Relaxed surfaces of Be3V2O8 (P-4)

Miller indices refer to the conventional cell with roughly a = 4.0 Å, c = 7.5 Å. A slab's termination, or an adsorbate's site, needn't be the most stable one. Unless it was free, the lattice is the bulk crystal's, which may come from another functional.

A (001) slab (12 Be, 32 O and 8 V atoms), relaxed in r2SCAN:
52
Lattice="5.7393 0 0 0 5.7393 0 0 0 30.7225" pbc="T T F"
Be 0 0 7.667
O 4.392 0.404 7.957
O 1.348 5.335 7.957
O 1.445 2.725 8.634
O 4.294 3.014 8.634
V 4.253 1.563 9.262
V 1.487 4.176 9.262
O 5.592 1.421 10.438
O 0.147 4.318 10.438
O 2.96 1.429 10.484
O 2.78 4.31 10.484
Be 0 0 11.311
Be 2.87 0 11.329
Be 0 2.87 11.295
Be 2.87 2.87 11.345
O 1.447 0.11 12.184
O 1.401 2.766 12.178
O 4.338 2.974 12.178
O 4.293 5.63 12.184
V 1.422 1.437 13.37
V 4.317 4.302 13.37
O 2.76 1.594 14.331
O 2.979 4.145 14.331
O 0.099 1.277 14.352
O 5.64 4.462 14.352
Be 0 0 15.37
Be 2.87 2.87 15.353
O 4.463 0.109 16.391
O 4.147 2.771 16.37
O 1.592 2.968 16.37
O 1.276 5.63 16.391
V 4.307 1.448 17.353
V 1.432 4.292 17.353
O 2.979 1.423 18.539
O 5.635 1.469 18.544
O 0.104 4.27 18.544
O 2.76 4.316 18.539
Be 0 0 19.377
Be 2.87 0 19.394
Be 0 2.87 19.427
Be 2.87 2.87 19.411
O 1.44 0.09 20.238
O 4.299 5.649 20.238
O 1.449 2.723 20.284
O 4.291 3.016 20.284
V 1.307 1.383 21.46
V 4.432 4.356 21.46
O 5.595 1.425 22.089
O 0.145 4.315 22.089
O 2.466 1.522 22.765
O 3.274 4.217 22.765
Be 2.87 2.87 23.056
